Relaxed point defects in NiCo2Be3 (P-3m1)

Each is one defect in a periodic cell, named by the atoms that it adds and removes. Nearby atoms may have rearranged, and its site needn't be the most stable one. Unless it was free, the lattice is the bulk crystal's, which may come from another functional.

One interstitial H atom (Be24Co16HNi8), relaxed in r2SCAN with the lattice free:
49
Lattice="3.6392 6.3329 0.0152 -7.2784 0 0 0 0.0215 8.9321" pbc="T T T"
Ni -3.65 0.002 0.001
Ni -5.445 3.179 0.026
Ni -1.855 3.179 0.026
Be -5.466 1.069 0.784
Be -1.833 1.069 0.784
Be -3.65 4.249 0.809
Be -0.011 4.212 0.776
Co -3.65 2.124 1.487
Co -0.011 2.116 1.525
Co -1.823 5.289 1.486
Co 1.802 5.289 1.486
Be -3.65 0.02 2.24
Be 3.629 6.323 2.237
Be -1.834 3.179 2.255
Be 1.813 3.179 2.255
Co -5.475 1.063 2.998
Co -1.825 1.063 2.998
Co -3.65 4.225 3.017
Co -0.011 4.232 3
Be -3.65 2.106 3.703
Be -0.011 2.129 3.734
Be -1.827 5.283 3.703
Be 1.806 5.283 3.703
Ni -1.834 3.17 4.486
Ni 1.813 3.17 4.486
Ni -0.011 6.335 4.485
Ni 3.629 6.34 4.459
Be -5.462 1.059 5.233
Be -1.837 1.059 5.233
Be -0.011 4.205 5.235
Be -3.65 4.242 5.268
Co -1.803 5.279 5.944
Co 1.782 5.279 5.944
Co -3.65 2.126 5.952
Co -0.011 2.113 5.97
Be -3.65 6.164 6.615
Be -3.65 0.05 6.708
Be -1.832 3.191 6.719
Be 1.811 3.191 6.719
H -0.011 1.16 7.323
Co -5.505 1.074 7.465
Co -1.795 1.074 7.465
Co -3.65 4.209 7.492
Co -0.011 4.272 7.46
Be -3.65 2.099 8.166
Be -1.833 5.294 8.169
Be 1.812 5.294 8.169
Be -0.011 2.299 8.306
Ni -0.011 0.031 8.93
